Relaxed surfaces of GeTe4Zn2 (P-3m1)

Miller indices refer to the conventional cell with roughly a = 4.2 Å, c = 13.7 Å. A slab's termination, or an adsorbate's site, needn't be the most stable one. Unless it was free, the lattice is the bulk crystal's, which may come from another functional.

A (10-16) slab (12 Ge, 48 Te and 24 Zn atoms), relaxed in r2SCAN+rVV10 with the first 30 atoms held:
84
Lattice="8.2253 0 0 0 25.4942 0 0 0 25.9134" pbc="T T F"
Zn 0 22.789 11.014
Zn 4.113 22.789 11.014
Te 0 14.442 11.246
Te 4.113 14.442 11.246
Te 2.056 1.741 11.316
Te 6.169 1.741 11.316
Ge 2.056 4.596 11.351
Ge 6.169 4.596 11.351
Te 2.056 7.451 11.385
Te 6.169 7.451 11.385
Te 0 20.243 11.455
Te 4.113 20.243 11.455
Zn 0 11.896 11.687
Zn 4.113 11.896 11.687
Zn 2.056 19.804 12.957
Zn 6.169 19.804 12.957
Te 2.056 11.457 13.189
Te 6.169 11.457 13.189
Ge 0 1.61 13.293
Ge 4.113 1.61 13.293
Te 0 4.465 13.328
Te 4.113 4.465 13.328
Te 0 24.249 13.259
Te 4.113 24.249 13.259
Te 2.056 17.258 13.398
Te 6.169 17.258 13.398
Zn 2.056 8.911 13.63
Zn 6.169 8.911 13.63
Zn 0 16.818 14.899
Zn 4.113 16.818 14.899
Te 3.143 11.314 5.831
Te 5.39 12.377 6.899
Te 6.151 7.838 7.041
Te 4.136 20.698 7.144
Te 1.987 7.567 7.241
Te 0.043 0.976 7.384
Te 6.578 21.667 7.621
Te 3.996 1.652 7.725
Ge 2.363 10.013 7.952
Ge 6.058 10.173 8.081
Zn 6.089 0.549 8.709
Te 6.069 17.294 8.795
Te 2.04 17.358 8.77
Zn 2.113 0.236 8.889
Ge 4.165 7.066 8.855
Zn 4.075 18.957 9.085
Te 4.11 4.294 9.222
Te 0.124 10.926 9.183
Te 8.198 4.901 9.372
Zn 0.06 2.341 9.511
Zn 8.141 18.572 9.473
Te 2.077 23.24 9.474
Ge 0.051 7.807 9.562
Te 6.162 23.579 9.654
Te 4.182 9.747 9.943
Zn 2.053 15.953 10.94
Zn 6.169 15.959 10.994
Zn 6.175 4.114 15.049
Zn 2.065 4.112 15.056
Zn 6.372 13.174 15.132
Te 1.852 21.163 15.093
Te 6.294 21.176 15.098
Ge 6.136 24.043 15.118
Te 8.221 8.414 15.172
Te 4.068 8.503 15.223
Ge 2.168 23.996 15.228
Zn 2.688 12.754 15.387
Te 2.162 1.499 15.547
Te 6.039 1.511 15.559
Te 0.469 14.091 16.047
Te 4.421 14.494 16.112
Zn 8.223 6.241 16.502
Ge 4.067 20.812 16.526
Zn 4.064 6.282 16.583
Zn 0.74 10.376 16.676
Te 3.314 10.564 17.012
Ge 8.186 20.575 17.084
Te 8.219 1.095 17.226
Te 8.179 17.944 17.219
Te 4.103 18.328 17.202
Te 2.026 5.108 17.488
Te 6.149 5.153 17.454
Te 7.339 12.136 17.558
Te 3.993 23.04 17.709

A (10-11) slab (8 Ge, 32 Te and 16 Zn atoms), relaxed in r2SCAN+rVV10 with the first 22 atoms held:
56
Lattice="8.2253 0 0 2.0563 14.3513 0 0 0 28.061" pbc="T T F"
Zn 2.056 2.067 11.546
Zn 6.169 2.067 11.546
Te 2.056 6.288 12.628
Te 6.169 6.288 12.628
Ge 4.113 11.7 12.788
Ge 8.225 11.7 12.788
Te 4.113 2.759 12.949
Te 8.225 2.759 12.949
Zn 4.113 6.98 14.03
Zn 8.225 6.98 14.03
Te 2.056 12.941 14.332
Te 6.169 12.941 14.332
Te 4.113 9.574 14.695
Te 8.225 9.574 14.695
Zn 4.113 1.183 14.996
Zn 8.225 1.183 14.996
Te 4.113 5.404 16.078
Te 8.225 5.404 16.078
Ge 2.056 10.816 16.239
Ge 6.169 10.816 16.239
Te 2.056 1.875 16.399
Te 6.169 1.875 16.399
Te 8.582 11.131 7.201
Te 3.129 13.293 7.275
Te 4.446 9.37 7.485
Te 5.936 13.358 7.555
Zn 4.281 1.516 8.52
Zn 7.059 9.581 8.636
Ge 2.518 10.971 8.586
Te 8.066 7.192 8.703
Zn 0.532 1.061 8.833
Te 3.867 7.028 8.813
Te 6.58 2.514 8.936
Te 2.279 2.986 9.009
Zn 6.052 7.03 10.248
Ge 5.93 12.886 10.197
Zn 1.764 7.644 10.438
Te 8.281 13.745 10.929
Te 2.089 10.22 11.08
Te 6.173 10.378 11.057
Te 3.663 13.902 11.069
Zn 2.07 5.988 17.515
Zn 6.156 5.959 17.524
Te 4.067 11.978 17.918
Te 8.286 11.963 17.958
Zn 2.534 0.169 18.206
Zn 5.705 0.159 18.201
Te 6.173 8.624 18.225
Te 2.053 8.667 18.236
Te 8.235 2.995 18.954
Ge 4.141 9.817 19.648
Zn 4.117 3.208 19.675
Ge 8.2 9.797 19.675
Te 2.011 4.712 19.883
Te 6.228 4.698 19.891
Te 4.118 0.69 20.174

A (10-10) slab (4 Ge, 16 Te and 8 Zn atoms), relaxed in r2SCAN+rVV10 with the first 8 atoms held:
28
Lattice="4.1127 0 0 0 13.9023 0 0 0 27.3195" pbc="T T F"
Ge 0 0 11.879
Te 2.056 1.586 13.066
Zn 2.056 4.263 13.066
Te 2.056 8.621 13.066
Te 0 5.282 14.253
Zn 0 9.639 14.253
Te 0 12.317 14.253
Ge 2.056 0 15.441
Te 0 12.541 6.818
Te 0 6.394 7.272
Ge 2.056 13.822 8.387
Zn 0 11.093 8.942
Zn 0 4.461 9.106
Te 0 8.376 9.196
Te 0 1.755 9.255
Te 2.056 11.941 10.43
Te 2.056 5.035 10.609
Zn 2.056 7.634 10.713
Zn 0 6.268 16.607
Te 0 8.868 16.71
Te 0 1.961 16.889
Te 2.056 5.526 18.123
Te 2.056 12.147 18.064
Zn 2.056 9.441 18.213
Zn 2.056 2.81 18.378
Ge 0 0.08 18.933
Te 2.056 7.508 20.047
Te 2.056 1.361 20.502

A (0001) slab (1 Ge, 4 Te and 2 Zn atoms), relaxed in r2SCAN+rVV10:
7
Lattice="4.1127 0 0 -2.0563 3.5617 0 0 0 24.8236" pbc="T T F"
Te 0 2.374 7.104
Zn 2.056 1.187 8.129
Te 2.056 1.187 10.821
Ge 0 0 12.412
Te 0 2.374 14.002
Zn 0 2.374 16.694
Te 2.056 1.187 17.72

A (11-21) slab (6 Ge, 24 Te and 12 Zn atoms), relaxed in r2SCAN+rVV10 with the first 16 atoms held:
42
Lattice="7.1234 0 0 3.5617 14.0536 0 0 0 25.9767" pbc="T T F"
Te 4.749 4.623 10.71
Te 2.374 7.926 11.198
Zn 4.749 8.934 11.347
Te 4.749 11.582 11.739
Ge 7.123 13.151 11.971
Te 5.936 0.666 12.203
Zn 5.936 3.315 12.595
Te 1.187 4.322 12.744
Te 5.936 7.625 13.233
Zn 8.311 8.633 13.382
Te 8.311 11.281 13.773
Ge 3.562 12.85 14.005
Te 2.374 0.365 14.237
Zn 2.374 3.014 14.629
Te 4.749 4.021 14.778
Te 2.374 7.324 15.267
Te 5.25 12.78 6.808
Te 5.446 1.065 7.417
Te 9.196 10.409 7.428
Zn 4.676 10.583 7.996
Ge 7.062 13.737 8.291
Te 1.301 3.093 8.411
Te 5.645 8.422 8.91
Zn 5.825 2.962 9.122
Zn 8.132 8.859 9.292
Te 8.194 11.796 9.7
Ge 3.514 13.481 9.881
Te 2.352 1.077 10.224
Zn 2.314 4.07 10.551
Zn 4.809 7.877 15.425
Te 4.771 10.871 15.753
Ge 7.171 12.52 16.095
Te 6.053 0.152 16.276
Zn 6.114 3.089 16.684
Zn 8.422 8.985 16.855
Te 1.478 3.525 17.067
Te 5.822 8.855 17.566
Ge 3.623 12.264 17.685
Zn 2.447 1.364 17.981
Te 5.05 1.539 18.549
Te 8.801 10.882 18.56
Te 5.435 13.221 19.169

A (11-20) slab (5 Ge, 20 Te and 10 Zn atoms), relaxed in r2SCAN+rVV10 with the first 7 atoms held:
35
Lattice="7.1234 0 0 0 13.9023 0 0 0 22.4853" pbc="T T F"
Ge 0 0 11.243
Te 2.374 1.586 11.243
Zn 2.374 4.263 11.243
Te 4.749 5.282 11.243
Te 2.374 8.621 11.243
Zn 4.749 9.639 11.243
Te 4.749 12.317 11.243
Te 2.111 1.385 6.685
Te 4.259 5.731 6.72
Te 2.865 8.171 6.72
Te 5.012 12.517 6.685
Zn 2.339 3.871 7.434
Zn 4.785 10.031 7.434
Ge 0 0 7.804
Zn 5.446 6.327 9.006
Zn 1.678 7.576 9.006
Ge 3.562 0 9.08
Te 0.874 5.095 9.128
Te 6.249 8.808 9.128
Te 5.86 1.768 9.241
Te 1.264 12.134 9.241
Te 5.86 1.768 13.244
Te 1.264 12.134 13.244
Ge 3.562 0 13.405
Te 0.874 5.095 13.357
Te 6.249 8.808 13.357
Zn 5.446 6.327 13.48
Zn 1.678 7.576 13.48
Ge 0 0 14.681
Zn 2.339 3.871 15.051
Zn 4.785 10.031 15.051
Te 2.111 1.385 15.8
Te 4.259 5.731 15.765
Te 2.865 8.171 15.765
Te 5.012 12.517 15.8

A (11-22) slab (6 Ge, 24 Te and 12 Zn atoms), relaxed in r2SCAN+rVV10 with the first 16 atoms held:
42
Lattice="7.1234 0 0 0 14.4979 0 0 0 27.1159" pbc="T T F"
Zn 4.749 8.077 11.363
Zn 5.936 2.338 11.81
Te 1.187 3.315 12.098
Te 4.749 10.644 12.122
Ge 0 12.165 12.572
Te 5.936 6.516 13.046
Te 2.374 13.685 13.022
Zn 1.187 7.493 13.335
Zn 2.374 1.755 13.781
Te 4.749 2.732 14.07
Te 1.187 10.061 14.094
Ge 3.562 11.581 14.544
Te 2.374 5.933 15.017
Te 5.936 13.102 14.994
Zn 4.749 6.91 15.306
Zn 5.936 1.171 15.753
Te 5.256 12.467 7.368
Te 2.047 10.056 7.68
Zn 4.651 10.136 8.25
Te 1.926 0.201 8.414
Te 5.615 7.873 8.865
Ge 7.078 13.182 8.97
Zn 0.984 8.235 9.291
Te 4.856 2.093 9.494
Te 1.041 11.066 10.145
Zn 2.329 1.935 10.308
Ge 3.432 12.756 10.531
Te 2.354 7.058 11.043
Te 5.874 14.23 11.077
Te 4.811 9.516 16.039
Te 1.208 2.19 16.073
Ge 0.129 10.989 16.585
Zn 1.232 7.313 16.808
Te 2.52 12.68 16.971
Te 5.829 7.155 17.622
Zn 2.578 1.012 17.825
Ge 3.607 10.564 18.146
Te 5.07 1.375 18.251
Te 1.636 9.047 18.702
Zn 6.034 13.609 18.866
Te 1.515 13.69 19.436
Te 5.429 11.279 19.748

A (10-13) slab (8 Ge, 32 Te and 16 Zn atoms), relaxed in r2SCAN+rVV10 with the first 20 atoms held:
56
Lattice="8.2253 0 0 2.0563 17.5341 0 0 0 25.5558" pbc="T T F"
Te 4.113 3.941 11.047
Te 8.225 3.941 11.047
Zn 4.113 15.85 11.216
Zn 8.225 15.85 11.216
Te 4.113 8.319 11.417
Te 8.225 8.319 11.417
Te 2.056 11.557 12.408
Te 6.169 11.557 12.408
Zn 2.056 4.025 12.609
Zn 6.169 4.025 12.609
Te 2.056 15.934 12.778
Te 6.169 15.934 12.778
Ge 2.056 8.852 13.325
Ge 6.169 8.852 13.325
Te 2.056 1.771 13.871
Te 6.169 1.771 13.871
Zn 2.056 13.679 14.04
Zn 6.169 13.679 14.04
Te 2.056 6.148 14.241
Te 6.169 6.148 14.241
Te 8.211 4.818 7.061
Te 1.934 6.634 8.016
Te 6.28 6.643 8.038
Ge 2.077 13.231 7.95
Ge 6.153 13.244 7.959
Te 2.099 10.588 8.564
Te 6.117 10.594 8.551
Te 2.064 0.243 9.368
Te 6.175 0.234 9.36
Zn 4.099 6.078 9.527
Te 8.23 13.679 9.721
Zn 8.228 6.297 9.808
Te 4.114 13.664 9.759
Zn 4.125 1.502 10.131
Zn 8.228 1.531 10.078
Ge 4.115 10.929 10.539
Ge 8.208 10.958 10.48
Zn 8.193 0.317 14.539
Zn 4.115 0.342 14.59
Te 8.297 9.349 15.232
Te 3.997 9.331 15.357
Te 4.12 13.761 15.709
Te 8.222 13.786 15.691
Ge 8.195 6.659 16.032
Te 8.556 3.681 16.447
Ge 4.785 7.051 16.413
Zn 7.737 11.479 16.539
Zn 4.693 11.476 16.575
Zn 1.681 1.335 16.663
Zn 5.972 1.584 16.82
Te 2.959 5.124 16.826
Te 9.945 17.265 17.036
Te 3.869 0.064 17.163
Te 6.421 3.814 18.174
Te 6.354 7.863 18.39
Te 6.23 10.694 18.54

A (11-23) slab (6 Ge, 24 Te and 12 Zn atoms), relaxed in r2SCAN+rVV10 with the first 17 atoms held:
42
Lattice="7.1234 0 0 3.5617 15.2096 0 0 0 25.4253" pbc="T T F"
Te 5.936 7.046 10.777
Zn 2.374 2.229 10.889
Ge 7.123 12.707 11.04
Zn 8.311 7.977 11.19
Te 4.749 3.16 11.302
Te 9.498 14.157 11.683
Te 8.311 10.424 12.276
Te 2.374 6.211 12.657
Zn 5.936 1.395 12.769
Ge 3.562 11.873 12.919
Zn 4.749 7.143 13.07
Te 1.187 2.326 13.182
Te 5.936 13.323 13.562
Te 4.749 9.59 14.156
Te 5.936 5.377 14.536
Zn 2.374 0.561 14.648
Ge 7.123 11.039 14.799
Te 4.697 2.734 6.709
Ge 7.379 14.613 7.271
Te 6.311 0.534 7.606
Zn 2.684 2.287 8.193
Te 8.089 12.104 8.193
Te 2.081 8.003 8.642
Zn 6.03 2.807 9.128
Te 1.176 4.026 9.193
Ge 3.253 13.418 9.213
Te 5.993 15.122 9.561
Zn 4.326 8.555 9.659
Zn 9.262 10.335 9.664
Te 4.647 11.182 10.245
Zn 8.264 6.494 14.937
Te 4.742 1.59 15.081
Te 9.537 12.753 15.479
Zn 6.477 0.052 15.964
Te 2.533 4.454 16.09
Te 8.265 8.677 16.435
Ge 3.659 9.275 16.54
Zn 4.637 5.893 16.663
Te 1.494 0.465 17.259
Te 4.073 11.696 17.393
Te 1.007 3.135 17.934
Te 4.998 7.87 18.21

A (10-16) slab (12 Ge, 48 Te and 24 Zn atoms), relaxed in r2SCAN+rVV10 with the first 32 atoms held:
84
Lattice="8.2253 0 0 0 25.4942 0 0 0 27.1827" pbc="T T F"
Zn 2.056 20.853 11.014
Zn 6.169 20.853 11.014
Zn 0 3.266 12.284
Zn 4.113 3.266 12.284
Te 0 20.413 12.516
Te 4.113 20.413 12.516
Te 2.056 7.712 12.586
Te 6.169 7.712 12.586
Ge 2.056 10.567 12.62
Ge 6.169 10.567 12.62
Te 0 0.72 12.725
Te 4.113 0.72 12.725
Te 2.056 13.422 12.655
Te 6.169 13.422 12.655
Zn 0 17.867 12.957
Zn 4.113 17.867 12.957
Zn 2.056 0.281 14.226
Zn 6.169 0.281 14.226
Te 0 4.726 14.528
Te 4.113 4.726 14.528
Te 2.056 17.428 14.458
Te 6.169 17.428 14.458
Ge 0 7.581 14.562
Ge 4.113 7.581 14.562
Te 0 10.436 14.597
Te 4.113 10.436 14.597
Te 2.056 23.229 14.667
Te 6.169 23.229 14.667
Zn 2.056 14.882 14.899
Zn 6.169 14.882 14.899
Zn 0 22.789 16.168
Zn 4.113 22.789 16.168
Te 5.436 14.968 7.917
Ge 2.8 15.89 8.152
Te 1.027 0.484 8.389
Te 8.209 6.951 8.608
Te 1.853 13.452 8.591
Te 5.486 19.463 8.703
Te 2.77 19.848 8.659
Te 5.338 1.836 8.948
Te 4.081 7.972 9.018
Zn 2.773 2.126 9.265
Te 2.469 23.802 9.452
Ge 5.839 16.936 9.555
Te 6.432 23.248 9.816
Zn 2.114 6.6 10.117
Zn 6.071 6.608 10.068
Te 4.145 10.439 10.427
Zn 4.648 25.012 10.418
Ge 4.064 13.595 10.527
Te 8.168 10.791 10.627
Te 8.223 16.64 10.614
Zn 0.188 24.634 10.645
Te 6.09 3.916 10.741
Te 2.074 4.041 10.836
Ge 0.076 13.786 10.834
Zn 8.221 8.239 10.856
Te 3.671 16.324 10.894
Te 6.61 1.824 16.289
Ge 1.98 4.362 16.348
Zn 2.061 9.909 16.327
Te 8.208 14.107 16.347
Te 4.191 14.232 16.442
Zn 1.868 19.007 16.538
Te 2.058 1.508 16.569
Te 2.113 7.356 16.556
Ge 6.218 4.552 16.656
Te 6.136 7.708 16.755
Zn 5.634 18.63 16.764
Zn 4.211 11.54 17.115
Zn 8.167 11.548 17.066
Te 3.849 20.394 17.367
Ge 4.443 1.212 17.628
Te 7.813 19.84 17.731
Zn 7.509 16.022 17.918
Te 6.201 10.176 18.165
Te 4.944 16.312 18.235
Te 7.512 23.794 18.524
Te 4.796 24.179 18.48
Te 0.203 4.695 18.592
Te 2.073 11.197 18.574
Te 1.029 17.664 18.793
Ge 7.481 2.257 19.031
Te 4.846 3.18 19.265
